Relaxed structures from a DFT study of these cases:
- (1,3-cyclohexadiene)(p-cymene)ruthenium adsorbed on amorphous TiO2 with 4.1 OH per nm²
- the reaction O-H* + Ru(cymene)(chd) → O-Ru(cymene)(chd·H)* (Ru(cymene)(chd) = (1,3-cyclohexadiene)(p-cymene)ruthenium) on amorphous TiO2 with 4.1 OH per nm²
- the reaction O-H* + Ru(cymene)(chd) → O-Ru(chd)(cymene·H)* (Ru(cymene)(chd) = (1,3-cyclohexadiene)(p-cymene)ruthenium) on amorphous TiO2 with 4.1 OH per nm²
- the reaction Ru(cymene)(chd) → Ru(cymene)* + chd (Ru(cymene)(chd) = (1,3-cyclohexadiene)(p-cymene)ruthenium) on amorphous TiO2 with 4.1 OH per nm²

They can include metastable forms and reference structures, such as a clean host or a free molecule. Learned potentials proposed many of the starting structures, and made any amorphous part.

A slab (C10H20O75RuTi36, net moment 2 μB), relaxed in r2SCAN+rVV10 with the first 47 atoms held:
142
Lattice="13 0 0 -6.5 11.2583 0 0 0 35" pbc="T T F"
O 7.145 3.862 6
O -3.152 5.491 6.403
O 4.19 3.112 6.476
O 3.922 0.177 6.751
Ti 8.773 4.061 6.781
O -2.293 8.465 6.923
O 9.6 2.466 7.042
Ti 5.65 3.967 7.07
Ti -2.344 6.75 7.476
Ti 3.905 1.723 7.724
O 5.365 5.664 7.66
Ti -2.189 10.043 7.885
O -0.652 6.258 7.987
Ti 9.406 1.253 8.396
O 8.118 4.448 8.43
O 4.618 8.38 8.356
O 4.009 11.092 8.418
O 5.609 2.754 8.466
O 7.615 0.843 8.588
O 2.293 1.978 8.579
O -0.467 9.516 8.633
O -3.709 9.711 8.83
Ti 5.281 6.845 9.042
O 4.681 0.531 9.054
O -3.212 6.684 9.059
O 7.301 7.459 9.077
O 1.489 4.777 9.332
O 6.505 10.214 9.358
Ti 4.756 9.804 9.48
Ti 6.247 1.338 9.596
Ti 8.244 5.801 9.605
Ti 0.102 5.889 9.558
Ti -5.104 9.102 9.731
O 9.808 2.031 9.946
O 3.756 6.204 9.909
Ti 1.299 1.832 10.098
Ti 0.307 9.35 10.187
O 2.165 9.78 10.227
O -0.526 1.768 10.281
O 6.402 5.481 10.282
O 0.693 7.411 10.531
Ti 2.87 4.807 10.566
O -1.097 5.112 10.661
O 4.293 3.589 10.766
O 5.373 8.192 10.752
O -0.17 11.157 10.923
O 1.778 0.325 10.963
O 6.774 2.559 11.086
Ti 10.99 1.418 11.196
O 8.906 5.031 11.152
O -1.406 8.985 11.219
O 1.814 3.07 11.32
O 4.398 10.738 11.274
Ti 5.809 4.258 11.443
O -4.398 8.78 11.442
Ti -2.448 4.959 11.836
Ti 2.676 10.05 11.962
O 2.015 5.415 12.141
O 8.789 0.71 12.166
O 10.707 3.068 12.165
Ti 1.538 7.321 12.289
Ti -2.817 8.598 12.31
O 4.741 5.607 12.404
Ti 5.089 7.53 12.368
O 3.198 8.156 12.428
O -2.481 6.77 12.532
O 0.917 9.367 12.459
Ti -0.737 10.444 12.594
Ti 2.167 0.134 12.735
Ti 7.488 1.794 12.662
O -2.678 10.631 12.744
O 6.822 7.046 13.029
O 11.926 1.203 13.102
Ti 1.912 3.502 13.173
O 6.381 3.917 13.336
O 6.319 0.687 13.525
O 2.215 1.715 13.53
O 5.464 9.039 13.468
O -5.565 10.404 13.664
O -2.184 4.78 13.81
O -1.212 9.022 13.821
Ti -1.415 3.028 13.868
O 0.298 3.708 13.944
O 0.487 6.793 13.879
Ti 5.402 10.834 13.949
H 0.338 5.842 14.012
Ti 7.34 8.433 14.02
O -3.777 8.196 14.082
O 3.472 10.558 14.147
O 8.378 2.529 14.154
Ti 4.833 4.955 14.215
O 3.312 4.044 14.251
Ti -2.933 6.46 14.429
O 4.455 6.687 14.753
Ti 7.527 4.136 15.036
O 8.534 5.618 15.002
H 7.069 0.321 15.062
Ti -0.335 8.179 15.092
O 10.816 2.438 15.379
O 1.402 8.834 15.37
O -1.66 6.944 15.6
O 5.935 4.59 15.726
O 6.748 8.228 15.733
Ti 2.703 10.002 15.737
O 5.794 11.13 15.715
O 7.723 0.299 15.798
Ti 9.119 1.862 15.784
H 6.321 10.43 16.129
Ti 5.077 7.592 16.198
O 8.277 3.208 16.544
O 3.948 8.952 16.569
O -0.8 9.411 16.562
H 10.877 0.34 16.705
O 9.901 0.381 16.812
H 4.484 1.883 16.816
H -1.689 9.285 16.906
H 3.97 3.459 17.415
H 5.533 5.625 17.376
O 5.171 6.492 17.632
Ru 0.31 10.811 17.644
C 4.305 2.468 17.721
H 6.32 3.121 17.982
H 3.485 2.005 18.275
C 5.568 2.586 18.57
H 8.215 1.939 18.677
C 6.18 1.254 18.931
C 7.598 1.096 18.966
C 5.403 0.11 19.233
H 4.323 0.152 19.152
H 2.795 11.041 19.234
C 1.717 11.122 19.294
H 2.539 8.556 19.354
H 0.938 7.824 19.518
C -0.475 10.12 19.517
H 4.925 4.383 19.598
H -1.096 9.238 19.632
C 0.939 9.968 19.57
C 5.3 3.389 19.848
C 1.574 8.643 19.854
H 6.207 3.505 20.443
H 4.551 2.886 20.467
H 1.735 8.52 20.93

A slab (C16H28O75RuTi36), relaxed in r2SCAN+rVV10 with the first 47 atoms held:
156
Lattice="13 0 0 -6.5 11.2583 0 0 0 35" pbc="T T F"
O 7.145 3.862 6
O -3.152 5.491 6.403
O 4.19 3.112 6.476
O 3.922 0.177 6.751
Ti 8.773 4.061 6.781
O -2.293 8.465 6.923
O 9.6 2.466 7.042
Ti 5.65 3.967 7.07
Ti -2.344 6.75 7.476
Ti 3.905 1.723 7.724
O 5.365 5.664 7.66
Ti -2.189 10.043 7.885
O -0.652 6.258 7.987
Ti 9.406 1.253 8.396
O 8.118 4.448 8.43
O 4.618 8.38 8.356
O 4.009 11.092 8.418
O 5.609 2.754 8.466
O 7.615 0.843 8.588
O 2.293 1.978 8.579
O -0.467 9.516 8.633
O -3.709 9.711 8.83
Ti 5.281 6.845 9.042
O 4.681 0.531 9.054
O -3.212 6.684 9.059
O 7.301 7.459 9.077
O 1.489 4.777 9.332
O 6.505 10.214 9.358
Ti 4.756 9.804 9.48
Ti 6.247 1.338 9.596
Ti 8.244 5.801 9.605
Ti 0.102 5.889 9.558
Ti -5.104 9.102 9.731
O 9.808 2.031 9.946
O 3.756 6.204 9.909
Ti 1.299 1.832 10.098
Ti 0.307 9.35 10.187
O 2.165 9.78 10.227
O -0.526 1.768 10.281
O 6.402 5.481 10.282
O 0.693 7.411 10.531
Ti 2.87 4.807 10.566
O -1.097 5.112 10.661
O 4.293 3.589 10.766
O 5.373 8.192 10.752
O -0.17 11.157 10.923
O 1.778 0.325 10.963
O 6.78 2.568 11.08
Ti 10.988 1.424 11.198
O 8.904 5.038 11.155
O -1.4 8.988 11.233
O 1.809 3.081 11.34
O 4.391 10.721 11.283
Ti 5.808 4.258 11.445
O -4.384 8.763 11.432
Ti -2.453 4.958 11.841
Ti 2.662 10.11 11.961
O 10.712 3.062 12.145
O 1.962 5.507 12.105
O 8.776 0.719 12.157
Ti 1.49 7.288 12.311
Ti -2.81 8.579 12.33
O 4.682 5.574 12.381
Ti 5.057 7.493 12.352
O 3.119 8.124 12.368
O 0.93 9.357 12.428
O -2.443 6.763 12.537
Ti -0.76 10.419 12.612
Ti 2.129 0.09 12.728
Ti 7.467 1.831 12.678
O -2.71 10.655 12.699
O 6.784 6.983 12.99
O 11.894 1.182 13.093
Ti 1.866 3.407 13.207
O 6.347 3.895 13.323
O 6.276 0.727 13.479
O 5.426 8.968 13.46
O 2.117 1.657 13.585
O -5.618 10.335 13.6
O -2.24 4.741 13.807
O 0.494 6.924 13.85
O -1.244 9.108 13.843
Ti -1.455 3.006 13.881
Ti 5.374 10.789 13.901
O 0.255 3.687 13.953
H 0.264 5.993 14.004
Ti 7.309 8.367 13.992
O 3.446 10.473 14.031
O 8.394 2.591 14.133
O -3.803 8.173 14.062
O 3.259 4.01 14.232
Ti 4.787 4.929 14.206
Ti -2.939 6.438 14.446
O 4.4 6.661 14.704
H 7.086 0.372 15.026
O 8.497 5.617 15.026
H 4.646 0.613 15.074
Ti 7.502 4.141 15.053
O 10.814 2.393 15.393
Ti -0.52 8.404 15.385
O 1.33 8.895 15.501
O 7.854 0.356 15.627
O -1.694 6.874 15.595
H -3.393 9.888 15.557
O 5.871 4.572 15.708
O 6.726 8.178 15.699
Ti 2.663 10.027 15.662
O 5.759 11.077 15.654
Ti 9.089 1.863 15.796
C 3.935 0.633 15.887
H 6.303 10.384 16.062
C -3.477 10.804 16.128
Ti 5.025 7.584 16.152
O 8.217 3.203 16.545
O 3.941 8.97 16.48
H 2.027 2.649 16.56
O -1.151 9.434 16.574
H 4.645 2.418 16.81
O 9.817 0.339 16.856
H 10.789 0.294 16.872
C 3.872 1.655 16.85
C -4.254 10.869 17.292
H 0.641 1.009 17.424
C 2.52 2.098 17.371
H 5.425 5.629 17.385
O 5.081 6.511 17.604
H -4.763 9.953 17.587
Ru -2.037 10.938 17.729
C 1.665 0.903 17.804
H 6.575 2.322 17.994
H 2.632 2.807 18.192
H 0.896 11.15 18.183
H -1.961 7.545 18.32
H 0.221 8.826 18.629
C -0.005 10.941 18.749
H 1.581 0.861 18.893
H 4.46 3.317 18.924
C 6.325 2.178 19.05
C 5.754 0.78 19.194
H 5.883 4.263 19.341
C -2.219 7.969 19.295
C -0.198 9.563 19.316
H -3.304 7.935 19.408
C -1.688 9.358 19.409
H 8.363 1.528 19.5
C 5.392 3.3 19.487
C 4.449 0.509 19.735
H 8.079 3.259 19.706
C 7.638 2.269 19.838
C -2.492 10.414 19.834
H 3.81 1.315 20.068
H -1.771 7.322 20.057
H -3.527 10.226 20.102
H 0.308 9.418 20.285
H 5.149 3.22 20.55
H 7.461 2.111 20.905

A slab (C16H28O75RuTi36), relaxed in r2SCAN+rVV10 with the first 47 atoms held:
156
Lattice="13 0 0 -6.5 11.2583 0 0 0 35" pbc="T T F"
O 7.145 3.862 6
O -3.152 5.491 6.403
O 4.19 3.112 6.476
O 3.922 0.177 6.751
Ti 8.773 4.061 6.781
O -2.293 8.465 6.923
O 9.6 2.466 7.042
Ti 5.65 3.967 7.07
Ti -2.344 6.75 7.476
Ti 3.905 1.723 7.724
O 5.365 5.664 7.66
Ti -2.189 10.043 7.885
O -0.652 6.258 7.987
Ti 9.406 1.253 8.396
O 8.118 4.448 8.43
O 4.618 8.38 8.356
O 4.009 11.092 8.418
O 5.609 2.754 8.466
O 7.615 0.843 8.588
O 2.293 1.978 8.579
O -0.467 9.516 8.633
O -3.709 9.711 8.83
Ti 5.281 6.845 9.042
O 4.681 0.531 9.054
O -3.212 6.684 9.059
O 7.301 7.459 9.077
O 1.489 4.777 9.332
O 6.505 10.214 9.358
Ti 4.756 9.804 9.48
Ti 6.247 1.338 9.596
Ti 8.244 5.801 9.605
Ti 0.102 5.889 9.558
Ti -5.104 9.102 9.731
O 9.808 2.031 9.946
O 3.756 6.204 9.909
Ti 1.299 1.832 10.098
Ti 0.307 9.35 10.187
O 2.165 9.78 10.227
O -0.526 1.768 10.281
O 6.402 5.481 10.282
O 0.693 7.411 10.531
Ti 2.87 4.807 10.566
O -1.097 5.112 10.661
O 4.293 3.589 10.766
O 5.373 8.192 10.752
O -0.17 11.157 10.923
O 1.778 0.325 10.963
O 6.79 2.573 11.072
Ti 10.986 1.421 11.196
O 8.902 5.04 11.156
O 1.813 3.074 11.347
O -1.393 8.992 11.256
O 4.395 10.719 11.287
Ti 5.81 4.255 11.442
O -4.38 8.763 11.434
Ti -2.453 4.959 11.838
Ti 2.658 10.109 11.964
O 10.722 3.063 12.134
O 1.965 5.503 12.105
O 8.786 0.727 12.159
Ti 1.499 7.288 12.313
Ti 5.062 7.49 12.349
Ti -2.813 8.588 12.341
O 4.692 5.575 12.377
O 3.128 8.124 12.362
O 0.938 9.369 12.438
O -2.437 6.767 12.536
Ti -0.758 10.426 12.627
Ti 2.127 0.09 12.731
Ti 7.482 1.853 12.67
O -2.715 10.659 12.7
O 6.792 6.984 13.006
O 11.878 1.178 13.1
Ti 1.872 3.397 13.207
O 6.358 3.892 13.319
O 5.436 8.966 13.448
O 6.282 0.753 13.474
O 2.135 1.649 13.613
O -5.612 10.338 13.613
O -2.25 4.734 13.799
Ti -1.454 3.004 13.873
O 0.254 3.675 13.94
O 0.551 6.979 13.873
O -1.234 9.147 13.877
Ti 5.346 10.772 13.89
Ti 7.317 8.371 14.005
O 3.427 10.427 14.025
O 8.433 2.623 14.113
H 0.305 6.062 14.071
O -3.794 8.171 14.072
O 3.272 4.004 14.219
Ti 4.798 4.931 14.2
Ti -2.927 6.435 14.435
O 4.389 6.661 14.695
H 7.175 0.399 14.841
O 8.518 5.612 15.045
Ti 7.511 4.146 15.056
O 10.841 2.405 15.411
O 7.89 0.379 15.513
O -1.63 6.843 15.54
Ti -0.625 8.479 15.487
O 5.72 11.031 15.648
O 5.881 4.601 15.697
O 6.701 8.189 15.704
O 1.212 8.972 15.666
Ti 2.634 10.017 15.675
H 3.759 1.161 15.756
Ti 9.11 1.873 15.775
H 6.204 10.294 16.057
Ti 5.01 7.567 16.154
H 1.359 1.104 16.297
H 2.219 3.437 16.412
H 6.108 0.933 16.538
O 8.199 3.175 16.54
O 3.909 8.945 16.47
O -1.44 9.387 16.676
O 9.796 0.318 16.841
C 3.967 1.118 16.82
H 0.481 3.386 16.753
H -3.359 7.953 16.75
H 10.766 0.245 16.868
C 1.465 3.084 17.117
C 5.319 1.024 17.269
C 1.516 1.557 17.282
H 5.432 5.629 17.432
O 5.083 6.515 17.618
C 2.907 1.198 17.739
H 8.358 7.24 17.694
H -0.558 1.395 17.785
C -3.681 7.759 17.772
H -2.408 6.013 17.897
H 1.64 3.576 18.078
H -0.703 7.731 18.148
C 0.401 1.109 18.218
Ru -2.317 10.552 18.168
H 7.738 0.468 18.343
H 0.4 0.03 18.382
C -2.677 6.874 18.511
C -3.901 9.06 18.507
H -4.907 9.468 18.465
C 5.671 0.963 18.624
C -1.42 7.618 18.966
C 7.092 0.938 19.082
C 3.234 1.007 19.108
H 0.474 1.603 19.19
H 7.455 1.958 19.236
H -3.176 6.49 19.409
C 4.584 0.864 19.542
C -1.765 8.957 19.581
H -0.905 7.023 19.728
C -3.135 9.333 19.674
H 2.442 0.951 19.844
H 7.191 0.397 20.024
H -1.102 9.304 20.37
H -3.52 9.922 20.5
H 4.788 0.708 20.597

A slab (C16H28O75RuTi36), relaxed in r2SCAN+rVV10 with the first 47 atoms held:
156
Lattice="13 0 0 -6.5 11.2583 0 0 0 35" pbc="T T F"
O 7.145 3.862 6
O -3.152 5.491 6.403
O 4.19 3.112 6.476
O 3.922 0.177 6.751
Ti 8.773 4.061 6.781
O -2.293 8.465 6.923
O 9.6 2.466 7.042
Ti 5.65 3.967 7.069
Ti -2.344 6.75 7.475
Ti 3.905 1.723 7.724
O 5.365 5.664 7.66
Ti -2.189 10.043 7.885
O -0.652 6.258 7.987
Ti 9.406 1.253 8.396
O 8.118 4.448 8.43
O 4.618 8.38 8.356
O 4.009 11.092 8.418
O 5.609 2.754 8.466
O 7.615 0.843 8.588
O 2.293 1.978 8.579
O -0.467 9.516 8.633
O -3.709 9.711 8.83
Ti 5.281 6.845 9.042
O 4.681 0.531 9.054
O -3.212 6.684 9.059
O 7.301 7.459 9.077
O 1.489 4.777 9.332
O 6.505 10.214 9.357
Ti 4.756 9.804 9.48
Ti 6.247 1.338 9.596
Ti 8.244 5.801 9.605
Ti 0.101 5.889 9.558
Ti -5.105 9.102 9.731
O 9.809 2.031 9.945
O 3.756 6.204 9.909
Ti 1.299 1.832 10.098
Ti 0.307 9.35 10.187
O 2.165 9.78 10.227
O -0.526 1.768 10.281
O 6.402 5.481 10.282
O 0.693 7.411 10.531
Ti 2.87 4.807 10.566
O -1.097 5.112 10.661
O 4.293 3.589 10.766
O 5.373 8.192 10.752
O -0.17 11.157 10.923
O 1.778 0.325 10.963
O 6.777 2.566 11.074
Ti 10.99 1.428 11.201
O 8.905 5.043 11.156
O -1.388 8.975 11.247
O 1.808 3.082 11.34
O 4.393 10.724 11.283
Ti 5.808 4.257 11.445
O -4.388 8.754 11.428
Ti -2.451 4.953 11.84
Ti 2.664 10.121 11.956
O 1.955 5.513 12.104
O 8.763 0.718 12.158
O 10.688 3.061 12.157
Ti 1.5 7.297 12.3
Ti -2.823 8.575 12.319
O 4.68 5.571 12.374
Ti 5.06 7.489 12.353
O 3.119 8.125 12.358
O 0.927 9.354 12.434
O -2.442 6.762 12.534
Ti -0.756 10.428 12.605
Ti 2.137 0.079 12.732
Ti 7.452 1.837 12.681
O -2.698 10.621 12.702
O 6.795 6.962 12.962
O 11.905 1.196 13.08
Ti 1.862 3.397 13.21
O 6.35 3.882 13.319
O 6.265 0.729 13.482
O 5.428 8.932 13.494
O 2.117 1.641 13.578
O -5.635 10.323 13.575
O -2.201 4.762 13.801
Ti -1.458 3 13.887
O 0.479 6.903 13.865
O -1.212 9.11 13.9
Ti 5.419 10.795 13.891
O 0.256 3.679 13.961
H 0.237 5.97 13.988
O -3.796 8.166 14.049
Ti 7.297 8.328 13.992
O 3.481 10.489 14.016
O 8.372 2.567 14.149
O 3.259 3.995 14.219
Ti 4.781 4.926 14.199
Ti -2.934 6.442 14.434
O 4.355 6.647 14.688
H 7.11 0.351 14.977
O 8.537 5.59 15.012
Ti 7.496 4.134 15.064
H -3.433 10.304 15.091
Ti -0.409 8.292 15.272
O 10.77 2.429 15.393
O 1.387 8.846 15.389
O 7.83 0.305 15.637
O -1.651 6.907 15.58
Ti 2.713 10.015 15.622
O 5.791 11.164 15.619
O 5.881 4.627 15.692
O 6.747 8.004 15.675
H 4.782 0.717 15.816
Ti 9.065 1.85 15.81
C -3.541 10.869 16.01
H -6.331 11.033 16.019
Ti 5.022 7.542 16.141
O 3.974 8.972 16.433
C 3.914 0.573 16.46
H 3.075 2.541 16.548
O 8.179 3.182 16.555
O -0.802 9.492 16.676
O 9.841 0.315 16.808
H 10.814 0.284 16.831
H -0.158 10.199 16.811
H -5.177 9.647 16.869
C -4.504 10.489 17.015
C 3.484 1.791 17.238
H 5.367 5.638 17.526
O 5.002 6.529 17.63
H 4.364 2.25 17.698
H -3.534 6.257 17.654
Ru -2.596 10.051 17.662
H 7.391 0.141 18.205
H 1.519 1.966 18.179
H 8.339 7.495 18.214
C 2.452 1.4 18.308
H -1.142 6.362 18.255
C -4.336 11.173 18.261
C -3.782 6.912 18.49
C -1.302 7.331 18.716
C -2.62 7.793 18.853
H 2.341 9.368 18.872
H 0.787 7.684 19.002
C -0.212 8.079 19.137
H -4.935 10.804 19.091
C 7.197 0.323 19.266
H 6.222 0.806 19.345
H 2.821 1.655 19.305
H 8.939 6.272 19.334
H 7.962 1.019 19.617
C -2.833 9.004 19.565
C -0.397 9.357 19.681
C 2.128 9.628 19.913
C -1.709 9.802 19.906
H -3.804 9.212 19.996
C 0.754 10.269 20.059
H 2.902 10.327 20.234
H 2.223 8.72 20.511
H -1.867 10.716 20.469
H 0.613 10.529 21.117
